Relaxed structures from a DFT study of F on O's site in amorphous Ga-Zn oxide (Ga:Zn = 1:2)

They can include metastable forms and reference structures, such as a clean host or a free molecule. Learned potentials proposed many of the starting structures, and made any amorphous part.

A periodic cell (FGa24O83Zn48, charge +1), relaxed in r2SCAN:
156
Lattice="12.5613 0 0 0 12.5613 0 0 0 12.5613" pbc="T T T"
O 4.69 2.64 0.048
O 11.197 3.041 0.011
Zn 0.408 3.998 0.099
Zn 10.769 8.954 0.062
Ga 7.028 11.025 0.223
O 5.443 11.946 0.198
O 2.252 12.148 0.354
Zn 6.353 3.578 0.494
O 6.538 9.272 0.477
O 7.516 1.785 0.633
O 2.943 9.421 0.611
O 11.337 10.845 0.758
Ga 8.886 6.316 0.868
O 0.613 7.747 0.973
O 10.398 7.316 1.099
O 9.088 4.432 1.186
Zn 4.737 9.022 1.176
Zn 3.253 2.609 1.332
O 8.244 11.588 1.471
Zn 3.967 11.934 1.454
Zn 0.755 11.647 1.555
Zn 10.809 3.724 1.773
O 12.35 5.009 1.813
Ga 10.003 11.415 1.926
Ga 11.946 6.817 1.983
O 4.594 7.32 1.979
Zn 6.095 6.331 2.127
Zn 1.767 8.881 2.066
Ga 7.919 0.908 2.224
O 6.324 4.433 2.165
O 9.915 0.684 2.389
O 0.352 0.804 2.472
O 7.985 6.583 2.48
O 3.56 0.959 2.621
O 4.446 10.415 2.624
Ga 8.06 4.331 2.808
O 2.173 3.166 2.949
O 6.479 0.107 3.121
O 1.254 10.669 3.133
O 7.955 2.503 3.344
Ga 11.342 1.221 3.411
Ga 1.884 1.331 3.368
O 10.419 10.479 3.438
Zn 0.473 4.207 3.46
O 11.387 3.06 3.588
Zn 3.915 7.346 3.736
O 12.087 7.371 3.702
Ga 5.848 11.025 3.667
O 2.187 8.175 3.842
Zn 4.929 0.928 4.041
Zn 3.145 4.255 4.22
O 9.14 4.896 4.218
O 7.05 9.769 4.19
Zn 2.989 10.355 4.181
Zn 12.181 11.02 4.223
Zn 8.678 6.772 4.343
O 4.469 5.568 4.35
Zn 8.919 10.293 4.614
O 1.452 5.204 4.749
Ga 1.031 7.011 4.856
O 4.523 11.654 4.879
O 11.423 0.259 4.981
O 1.714 1.021 5.139
Ga 7.482 2.506 5.13
Zn 11.272 8.445 5.146
Zn 10.24 3.628 5.17
O 6.906 6.85 5.245
O 4.599 8.569 5.225
O 9.342 8.418 5.367
Ga 6.402 8.591 5.421
O 5.899 1.664 5.481
Ga 5.686 5.562 5.676
O 12.248 9.976 5.826
O 9.071 2.232 5.953
O 8.486 11.528 5.997
O 3.446 3.474 6.079
O 6.796 4.117 6.053
Zn 9.689 0.388 6.221
O 12.111 7.008 6.257
O 2.672 10.259 6.35
O 2.201 7.232 6.436
Zn 12.505 0.82 6.518
Ga 2.552 1.934 6.482
Ga 3.449 8.55 6.653
Zn 5.228 2.842 6.79
O 11.16 4.122 6.827
Zn 2.785 5.32 6.785
Zn 4.171 11.646 6.76
Ga 0.944 10.319 7.081
Ga 10.931 5.906 7.184
O 9.129 6.368 7.161
Ga 8.801 8.204 7.167
O 7.048 8.883 7.163
O 4.725 5.73 7.306
Zn 7.198 11.183 7.287
O 3.57 0.785 7.525
Zn 7.956 4.874 7.458
O 1.084 2.093 7.582
O 10.824 0.995 7.711
O 0.641 11.955 7.906
Zn 0.257 3.767 8.046
Zn 0.7 7.117 7.953
O 1.501 5.236 8.233
O 5.557 11.512 8.16
Zn 10.125 2.745 8.265
O 4.252 8.546 8.294
O 1.005 9.037 8.435
O 5.446 3.082 8.646
Zn 6.014 7.714 8.594
O 9.472 8.834 8.739
O 8.538 3.677 8.761
O 11.544 6.436 8.845
F 8.581 11.581 8.766
Zn 1.836 0.66 8.871
Ga 5.082 4.872 8.946
Zn 11.494 12.357 8.996
Zn 4.782 0.869 9.137
O 6.692 5.881 9.208
O 11.615 3.358 9.507
Zn 2.775 8.866 9.564
Zn 5.298 10.257 9.626
Zn 7.171 2.727 9.662
Zn 12.394 9.528 9.878
Zn 10.212 7.479 9.994
Zn 2.086 5.566 10.077
O 6.491 8.819 10.104
Ga 9.118 10.169 10.056
O 10.877 10.886 10.08
O 6.367 1.062 10.248
O 3.078 1.284 10.217
O 3.817 4.761 10.244
Zn 11.356 5.056 10.334
O 3.534 10.498 10.318
Zn 8.19 0.318 10.47
O 2.094 7.448 10.596
O 0.053 0.596 10.683
O 9.442 1.652 10.721
Ga 7.868 5.418 10.653
O 9.634 5.808 10.844
Zn 11.348 2.046 10.914
Zn 3.518 3.054 11.049
O 11.733 8.16 11.102
O 7.891 11.15 11.145
O 0.828 10.37 11.296
O 7.322 3.825 11.362
O 0.479 5.459 11.368
O 9.133 8.836 11.436
Zn 11.942 11.605 11.645
Zn 1.723 1.039 11.692
Ga 7.323 8.366 11.661
Ga 0.695 7.315 11.75
Ga 2.535 10.572 11.839
Zn 5.864 1.127 12.146
Zn 8.992 2.823 12.236
O 7.476 6.582 12.178
O 1.939 2.846 12.419

A periodic cell (FGa24O83Zn48, charge +1), relaxed in HSE06:
156
Lattice="12.5613 0 0 0 12.5613 0 0 0 12.5613" pbc="T T T"
O 11.178 3.056 0.006
O 4.694 2.647 0.053
Zn 0.403 4 0.09
Zn 10.767 8.946 0.061
Ga 7.036 11.03 0.227
O 5.458 11.953 0.207
O 2.25 12.147 0.345
Zn 6.356 3.576 0.498
O 6.542 9.283 0.478
O 7.518 1.794 0.644
O 2.946 9.438 0.621
O 11.329 10.85 0.761
Ga 8.867 6.346 0.929
O 0.613 7.737 0.968
O 10.4 7.316 1.111
O 9.082 4.466 1.217
Zn 4.739 9.017 1.181
Zn 3.25 2.608 1.33
O 8.254 11.598 1.466
Zn 3.969 11.928 1.45
Zn 0.767 11.654 1.562
Zn 10.806 3.751 1.765
O 12.353 5.016 1.806
Ga 10.006 11.421 1.93
Ga 11.951 6.82 1.985
O 4.581 7.316 1.977
Zn 6.089 6.338 2.134
Zn 1.77 8.869 2.064
Ga 7.919 0.9 2.224
O 6.339 4.449 2.161
O 9.916 0.686 2.395
O 0.36 0.808 2.476
O 7.961 6.658 2.502
O 3.561 0.959 2.618
O 4.45 10.415 2.628
Ga 8.053 4.302 2.817
O 2.182 3.164 2.951
O 6.489 0.088 3.124
O 1.254 10.667 3.132
O 7.931 2.49 3.347
Ga 11.348 1.227 3.403
Ga 1.892 1.334 3.365
Zn 0.482 4.202 3.441
O 10.412 10.489 3.441
O 11.389 3.062 3.575
Zn 3.915 7.343 3.739
O 12.093 7.371 3.699
Ga 5.847 11.014 3.672
O 2.187 8.168 3.842
Zn 4.942 0.91 4.037
Zn 3.14 4.266 4.229
O 9.118 4.895 4.212
O 7.04 9.763 4.21
Zn 2.987 10.358 4.18
Zn 12.177 11.018 4.226
O 4.479 5.567 4.353
Zn 8.655 6.773 4.352
Zn 8.913 10.285 4.623
O 1.449 5.207 4.732
Ga 1.034 7.006 4.848
O 4.528 11.646 4.88
O 11.438 0.267 4.968
O 1.731 1.026 5.13
Ga 7.477 2.497 5.136
Zn 11.276 8.443 5.149
Zn 10.238 3.629 5.154
O 4.601 8.558 5.236
O 6.902 6.85 5.284
O 9.347 8.416 5.381
Ga 6.398 8.587 5.439
O 5.893 1.671 5.482
Ga 5.684 5.559 5.683
O 12.259 9.974 5.827
O 9.078 2.222 5.918
O 6.793 4.114 6.046
O 8.485 11.532 5.997
O 3.441 3.477 6.079
Zn 9.699 0.385 6.205
O 12.113 7.001 6.244
O 2.203 7.228 6.429
O 2.675 10.252 6.355
Zn 12.511 0.812 6.517
Ga 2.552 1.939 6.472
Ga 3.445 8.546 6.652
Zn 5.227 2.862 6.784
O 11.16 4.133 6.81
Zn 2.792 5.324 6.801
Zn 4.169 11.653 6.76
Ga 0.95 10.314 7.082
Ga 10.933 5.91 7.178
O 9.134 6.368 7.164
Ga 8.799 8.199 7.17
O 7.05 8.88 7.171
O 4.731 5.706 7.314
Zn 7.205 11.175 7.294
Zn 7.973 4.864 7.45
O 3.57 0.797 7.517
O 1.088 2.097 7.567
O 10.833 0.977 7.701
Zn 0.699 7.117 7.936
O 0.656 11.951 7.901
Zn 0.255 3.769 8.035
Zn 10.139 2.732 8.245
O 1.501 5.236 8.237
O 5.555 11.509 8.157
O 4.244 8.527 8.29
O 1.009 9.036 8.432
O 5.442 3.078 8.647
Zn 6.011 7.716 8.614
O 8.526 3.616 8.702
O 9.463 8.836 8.738
Zn 1.856 0.672 8.845
O 11.552 6.442 8.827
F 8.576 11.574 8.774
Ga 5.084 4.862 8.959
Zn 11.52 12.357 8.997
Zn 4.785 0.894 9.136
O 6.676 5.878 9.239
O 11.613 3.356 9.494
Zn 2.778 8.854 9.567
Zn 5.288 10.261 9.626
Zn 7.172 2.738 9.669
Zn 12.403 9.519 9.886
Zn 10.213 7.481 9.98
Zn 2.089 5.573 10.079
O 6.475 8.819 10.122
Ga 9.13 10.166 10.059
O 10.882 10.878 10.067
O 3.074 1.29 10.213
O 3.813 4.754 10.244
O 6.369 1.067 10.254
Zn 11.351 5.06 10.31
O 3.528 10.482 10.331
Zn 8.18 0.309 10.46
O 2.091 7.447 10.61
O 0.033 0.599 10.695
O 9.436 1.637 10.726
Ga 7.85 5.445 10.686
O 9.615 5.804 10.768
Zn 11.332 2.055 10.909
Zn 3.511 3.054 11.064
O 11.733 8.151 11.102
O 7.909 11.143 11.156
O 0.824 10.372 11.301
O 7.336 3.837 11.368
O 0.471 5.456 11.36
O 9.134 8.838 11.434
Zn 11.926 11.594 11.637
Zn 1.716 1.034 11.679
Ga 0.687 7.303 11.749
Ga 7.328 8.384 11.667
Ga 2.526 10.567 11.842
Zn 5.866 1.131 12.149
Zn 8.992 2.815 12.231
O 7.496 6.605 12.198
O 1.933 2.84 12.422

A periodic cell (FGa24O83Zn48, charge -1), relaxed in r2SCAN:
156
Lattice="12.5613 0 0 0 12.5613 0 0 0 12.5613" pbc="T T T"
O 11.452 2.938 0.022
O 4.65 2.685 0.122
Zn 0.488 4.055 0.08
Ga 6.849 11.02 0.32
O 2.121 12.165 0.379
Zn 6.3 3.638 0.496
O 6.559 9.211 0.549
O 5.276 11.955 0.46
Ga 9.019 6.232 0.616
O 7.375 1.787 0.733
O 2.975 9.586 0.702
O 11.304 10.875 0.707
O 10.451 7.357 0.955
O 0.69 7.75 0.962
O 9.14 4.331 1.055
Zn 4.737 8.988 1.223
Zn 3.229 2.599 1.389
O 8.225 11.609 1.375
Zn 0.623 11.607 1.551
Zn 3.749 11.767 1.597
Zn 10.852 3.646 1.676
O 12.319 5.049 1.762
Ga 11.948 6.867 1.928
Ga 9.951 11.396 1.903
O 4.653 7.262 1.974
Zn 6.273 6.45 2.084
Zn 1.758 8.917 2.092
O 6.383 4.507 2.16
Ga 7.906 0.912 2.265
O 8.17 6.539 2.294
O 9.879 0.667 2.378
O 0.31 0.754 2.52
O 3.493 0.89 2.68
Ga 8.142 4.357 2.711
O 4.449 10.319 2.765
O 2.127 3.11 2.973
O 1.237 10.666 3.138
O 6.546 0.062 3.212
O 8.021 2.541 3.337
Ga 11.291 1.204 3.417
Ga 1.831 1.284 3.426
Zn 0.43 4.198 3.38
O 10.364 10.51 3.449
O 11.373 3.039 3.535
Zn 3.939 7.271 3.72
O 12.091 7.411 3.656
O 2.212 8.139 3.823
Ga 5.859 11.002 3.758
Zn 4.933 0.91 4.012
O 9.247 4.923 4.105
Zn 8.722 6.78 4.209
Zn 12.142 11.03 4.225
Zn 3.052 4.182 4.312
O 7.09 9.78 4.27
Zn 3.004 10.281 4.259
O 4.364 5.505 4.417
O 1.363 5.174 4.684
Ga 1.028 6.98 4.814
Zn 8.934 10.344 4.766
O 6.829 6.797 4.861
O 4.559 11.682 4.944
O 11.372 0.258 4.988
Ga 7.497 2.625 5.109
Zn 10.271 3.665 5.127
Zn 11.28 8.437 5.139
O 1.644 1.037 5.212
O 4.603 8.535 5.205
O 5.885 1.82 5.338
O 9.352 8.375 5.302
Ga 6.416 8.502 5.389
Ga 5.718 5.519 5.607
O 12.271 9.961 5.808
O 9.083 2.324 5.965
O 6.898 4.182 6.038
O 3.379 3.454 6.155
O 12.113 6.987 6.235
O 8.569 11.488 6.234
Zn 9.609 0.475 6.269
O 2.698 10.238 6.324
O 2.193 7.172 6.382
Zn 12.505 0.816 6.5
Ga 2.541 1.881 6.579
Ga 3.432 8.504 6.617
O 11.232 4.061 6.807
Zn 2.871 5.321 6.839
Zn 4.424 11.639 6.83
Zn 5.145 2.586 6.865
O 9.168 6.219 7.021
Ga 8.831 8.041 7.088
O 7.052 8.507 7.125
Ga 0.979 10.306 7.061
Ga 10.968 5.846 7.153
O 4.796 5.742 7.268
O 3.836 0.895 7.432
Zn 7.914 4.838 7.55
O 10.86 1.059 7.689
O 1.092 2.055 7.687
Zn 0.722 7.101 7.925
Zn 7.62 11.415 7.926
O 0.624 11.934 7.881
Zn 0.291 3.763 8.108
Zn 10.108 2.801 8.207
O 4.177 8.416 8.245
O 1.539 5.239 8.259
O 5.644 11.54 8.322
F 8.011 0.881 8.433
O 1.066 9.008 8.399
O 5.585 3.139 8.584
Zn 5.963 7.735 8.596
O 9.679 8.649 8.569
O 11.565 6.337 8.831
Ga 5.161 4.881 8.904
Zn 11.392 12.304 8.881
O 8.624 3.802 8.972
Zn 1.563 0.693 9.082
O 6.782 5.859 9.154
Zn 4.733 0.686 9.253
O 11.59 3.324 9.529
Zn 7.191 2.613 9.608
Zn 2.938 8.919 9.606
Ga 9.069 10.172 9.601
Zn 12.433 9.514 9.802
Zn 10.257 7.429 9.971
Zn 5.597 10.507 10.03
O 10.907 10.835 9.95
Zn 2.184 5.635 10.081
O 3.022 1.258 10.228
O 3.871 4.732 10.191
O 6.227 8.664 10.223
O 6.196 1.15 10.434
Zn 11.415 5.023 10.375
O 3.649 10.549 10.401
Zn 8.025 0.204 10.455
O 0.081 0.605 10.626
Ga 7.962 5.305 10.563
O 2.163 7.511 10.625
Zn 11.252 1.997 10.92
O 9.418 1.379 11.006
Zn 3.573 3.03 11.04
O 9.715 5.801 11.002
O 11.753 8.17 11.052
O 7.197 11.167 11.091
O 9.07 9.012 11.225
O 0.546 5.508 11.346
O 0.848 10.354 11.253
O 7.303 3.797 11.371
Zn 11.929 11.58 11.543
Ga 7.322 8.393 11.625
Ga 0.726 7.368 11.731
Zn 1.674 1.102 11.776
Ga 2.536 10.633 11.835
O 7.532 6.583 12.06
Zn 5.746 1.082 12.297
Zn 8.807 2.701 12.255
O 1.998 2.892 12.417
Zn 10.655 9.013 12.457

A periodic cell (FGa24O83Zn48, charge -1), relaxed in HSE06:
156
Lattice="12.5613 0 0 0 12.5613 0 0 0 12.5613" pbc="T T T"
O 11.438 2.958 0.013
O 4.655 2.682 0.126
Zn 0.49 4.051 0.074
Ga 6.852 11.022 0.332
O 2.119 12.161 0.374
Zn 6.304 3.629 0.49
O 6.559 9.217 0.549
O 5.289 11.963 0.483
O 7.384 1.789 0.738
Ga 8.996 6.255 0.665
O 2.978 9.599 0.716
O 11.3 10.887 0.705
O 10.449 7.351 0.965
O 0.687 7.744 0.958
O 9.135 4.36 1.072
Zn 4.738 8.985 1.232
Zn 3.231 2.592 1.391
O 8.23 11.613 1.378
Zn 0.627 11.613 1.554
Zn 3.751 11.762 1.598
Zn 10.852 3.674 1.668
O 12.327 5.055 1.759
Ga 11.951 6.867 1.928
Ga 9.955 11.406 1.901
O 4.638 7.261 1.975
O 6.392 4.511 2.147
Zn 6.253 6.439 2.078
Zn 1.757 8.908 2.093
Ga 7.905 0.907 2.267
O 8.144 6.581 2.31
O 9.878 0.67 2.382
O 0.315 0.758 2.525
O 3.489 0.888 2.682
Ga 8.135 4.343 2.715
O 4.453 10.318 2.775
O 2.136 3.106 2.978
O 1.234 10.663 3.135
O 6.559 0.048 3.222
O 8.002 2.538 3.336
Ga 11.293 1.21 3.409
Ga 1.834 1.286 3.426
Zn 0.44 4.191 3.365
O 10.36 10.52 3.444
O 11.374 3.042 3.524
Zn 3.94 7.265 3.729
O 12.099 7.413 3.65
O 2.214 8.136 3.827
Ga 5.86 10.996 3.766
Zn 4.944 0.893 4.011
O 9.23 4.923 4.098
Zn 8.698 6.778 4.217
Zn 12.137 11.029 4.226
Zn 3.048 4.191 4.321
O 7.079 9.772 4.285
Zn 3.003 10.271 4.261
O 4.377 5.497 4.417
O 1.362 5.18 4.666
Ga 1.03 6.977 4.808
Zn 8.926 10.335 4.761
O 6.822 6.799 4.895
O 4.568 11.676 4.949
O 11.38 0.267 4.975
Ga 7.487 2.629 5.109
Zn 10.264 3.663 5.114
Zn 11.283 8.432 5.138
O 1.649 1.046 5.208
O 4.602 8.529 5.219
O 5.867 1.85 5.322
O 9.356 8.373 5.31
Ga 6.409 8.502 5.406
Ga 5.715 5.513 5.618
O 12.277 9.958 5.806
O 9.078 2.317 5.937
O 6.902 4.186 6.041
O 3.364 3.458 6.159
O 12.114 6.979 6.221
O 8.57 11.49 6.224
Zn 9.614 0.474 6.252
O 2.698 10.23 6.329
O 2.192 7.168 6.376
Zn 12.507 0.812 6.496
Ga 2.534 1.886 6.575
Ga 3.425 8.498 6.621
O 11.227 4.071 6.794
Zn 4.41 11.65 6.835
Zn 5.129 2.592 6.861
Zn 2.876 5.325 6.856
O 9.172 6.226 7.027
Ga 10.967 5.849 7.145
Ga 8.831 8.043 7.088
O 7.056 8.509 7.133
Ga 0.979 10.301 7.061
O 4.8 5.724 7.277
O 3.833 0.91 7.424
Zn 7.921 4.84 7.553
O 10.86 1.049 7.679
O 1.09 2.059 7.679
Zn 0.72 7.099 7.91
Zn 7.612 11.421 7.911
O 0.629 11.931 7.872
Zn 0.287 3.768 8.096
Zn 10.119 2.797 8.2
O 4.17 8.391 8.244
O 1.542 5.241 8.267
O 5.631 11.541 8.326
F 8.001 0.876 8.427
O 1.067 9.007 8.395
O 5.584 3.137 8.581
Zn 5.966 7.74 8.605
O 9.676 8.649 8.565
O 11.575 6.339 8.813
Ga 5.167 4.872 8.914
Zn 11.399 12.29 8.862
O 8.626 3.783 8.952
Zn 1.548 0.711 9.081
O 6.778 5.852 9.171
Zn 4.739 0.695 9.251
O 11.594 3.324 9.52
Zn 7.193 2.617 9.6
Zn 2.951 8.907 9.614
Ga 9.077 10.167 9.6
Zn 12.447 9.506 9.811
O 10.917 10.827 9.939
Zn 10.266 7.43 9.956
Zn 5.601 10.509 10.039
Zn 2.192 5.639 10.086
O 3.021 1.263 10.221
O 3.875 4.728 10.193
O 6.23 8.663 10.231
Zn 8.029 0.193 10.444
O 6.204 1.154 10.435
Zn 11.412 5.026 10.357
O 3.65 10.531 10.421
O 0.082 0.607 10.625
Ga 7.96 5.32 10.577
O 2.163 7.509 10.639
Zn 11.255 2.003 10.918
O 9.427 1.364 11.004
O 9.71 5.807 10.952
Zn 3.574 3.029 11.052
O 11.758 8.162 11.053
O 7.188 11.172 11.108
O 9.069 9.024 11.23
O 0.544 5.503 11.342
O 0.849 10.355 11.259
O 7.321 3.804 11.372
Zn 11.923 11.573 11.528
Ga 7.327 8.408 11.629
Ga 0.723 7.354 11.732
Zn 1.684 1.095 11.768
Ga 2.532 10.626 11.844
O 7.552 6.599 12.068
Zn 8.806 2.69 12.242
Zn 5.755 1.081 12.297
O 1.999 2.884 12.424
Zn 10.653 9.002 12.454

A periodic cell (Ga24O84Zn48), relaxed in r2SCAN:
156
Lattice="12.5613 0 0 0 12.5613 0 0 0 12.5613" pbc="T T T"
Zn 0.407 3.988 0.05
Zn 10.788 8.985 0.02
O 4.716 2.663 0.091
Ga 6.95 10.987 0.272
O 5.404 11.962 0.309
O 2.283 12.114 0.429
Zn 6.399 3.597 0.511
O 6.51 9.223 0.561
O 2.934 9.401 0.642
O 7.523 1.797 0.682
O 11.415 10.88 0.727
Ga 8.915 6.339 0.938
O 10.445 7.327 1.049
O 0.637 7.735 0.964
O 9.11 4.467 1.226
Zn 4.7 8.959 1.234
O 8.303 11.595 1.34
Zn 3.303 2.648 1.401
Zn 0.729 11.597 1.56
Zn 3.942 11.896 1.562
Zn 10.82 3.703 1.699
O 12.356 4.994 1.758
Ga 10.036 11.393 1.884
Ga 11.964 6.807 1.963
O 4.585 7.241 2.009
Zn 1.768 8.861 2.097
Ga 7.948 0.87 2.238
O 6.387 4.482 2.176
Zn 6.176 6.398 2.187
O 9.933 0.652 2.389
O 0.399 0.778 2.487
O 8.026 6.757 2.495
O 3.597 0.942 2.696
O 4.441 10.36 2.689
Ga 8.097 4.254 2.815
O 2.191 3.121 2.989
O 6.535 0.021 3.122
O 1.271 10.639 3.152
Ga 11.378 1.198 3.392
Ga 1.914 1.29 3.434
O 7.97 2.462 3.373
Zn 0.488 4.171 3.384
O 10.415 10.454 3.409
O 11.389 3.04 3.52
O 12.072 7.332 3.693
Ga 5.87 10.963 3.713
Zn 3.904 7.251 3.769
O 2.181 8.107 3.846
Zn 4.999 0.877 4.077
O 9.149 4.898 4.195
O 7.065 9.691 4.196
Zn 3.013 10.306 4.236
Zn 12.184 10.982 4.22
Zn 3.103 4.184 4.34
O 4.447 5.488 4.419
Zn 8.679 6.77 4.352
Zn 8.921 10.251 4.616
O 1.396 5.147 4.717
Ga 1.02 6.948 4.851
O 4.591 11.621 4.934
O 11.444 0.23 4.955
Zn 10.297 3.654 5.111
O 1.697 0.999 5.206
Ga 7.515 2.562 5.176
O 6.887 6.8 5.206
Zn 11.29 8.423 5.153
O 4.592 8.528 5.216
O 9.363 8.394 5.397
Ga 6.394 8.537 5.445
O 5.965 1.67 5.469
Ga 5.71 5.486 5.704
O 12.276 9.947 5.827
O 9.14 2.267 5.928
O 8.467 11.544 5.942
Zn 9.689 0.397 6.053
O 6.854 4.103 6.112
O 3.398 3.427 6.177
O 12.125 6.989 6.256
O 2.71 10.226 6.34
O 2.208 7.151 6.412
Zn 12.523 0.671 6.585
Ga 2.528 1.853 6.604
Ga 3.434 8.492 6.643
O 11.216 4.1 6.785
Zn 4.278 11.594 6.829
Zn 5.155 2.596 6.887
Zn 2.852 5.287 6.859
Ga 0.982 10.3 7.091
Ga 10.958 5.876 7.175
O 9.15 6.299 7.152
Ga 8.796 8.129 7.183
O 7.052 8.793 7.178
O 4.771 5.721 7.336
O 3.847 0.871 7.419
Zn 7.332 11.259 7.424
O 10.803 0.958 7.622
Zn 7.94 4.852 7.58
O 1.07 2.019 7.695
O 0.648 11.897 7.907
Zn 0.741 7.098 7.956
Zn 10.145 2.747 8.086
Zn 0.296 3.744 8.062
O 1.532 5.209 8.27
O 4.207 8.414 8.268
O 5.619 11.468 8.26
O 1.075 9.001 8.431
Zn 5.979 7.723 8.602
O 5.473 3.09 8.677
O 8.563 3.542 8.767
O 11.59 6.388 8.83
O 9.464 8.745 8.761
O 8.682 11.56 8.832
Zn 10.612 12.166 8.84
Ga 5.119 4.861 8.963
Zn 1.406 0.655 9.17
Zn 4.68 0.753 9.227
O 6.757 5.825 9.224
O 11.574 3.316 9.454
Zn 2.921 8.886 9.622
Zn 7.145 2.688 9.679
Zn 12.457 9.568 9.839
Zn 10.293 7.458 9.967
Ga 9.017 10.118 10.022
Zn 5.639 10.448 9.974
Zn 2.139 5.585 10.097
O 10.868 10.81 10.132
O 3.018 1.27 10.227
O 6.455 8.664 10.178
Zn 8.053 0.187 10.323
O 6.289 1.062 10.313
O 3.857 4.755 10.274
Zn 11.358 4.999 10.323
O 3.745 10.455 10.442
O 2.137 7.465 10.616
Ga 7.901 5.409 10.703
O 0.199 0.695 10.815
O 9.477 1.328 10.825
Zn 11.316 1.973 10.82
O 9.663 5.816 10.796
O 7.429 11.022 11.033
Zn 3.547 3.03 11.053
O 11.772 8.194 11.076
O 0.931 10.442 11.207
O 0.484 5.462 11.339
O 7.409 3.781 11.385
O 9.095 8.943 11.507
Zn 11.999 11.641 11.544
Ga 0.713 7.319 11.735
Ga 7.32 8.339 11.732
Zn 1.816 1.068 11.868
Ga 2.609 10.578 11.863
Zn 5.872 1.118 12.224
Zn 9.014 2.669 12.185
O 7.524 6.555 12.223
O 1.991 2.905 12.481
O 11.153 3.05 12.474
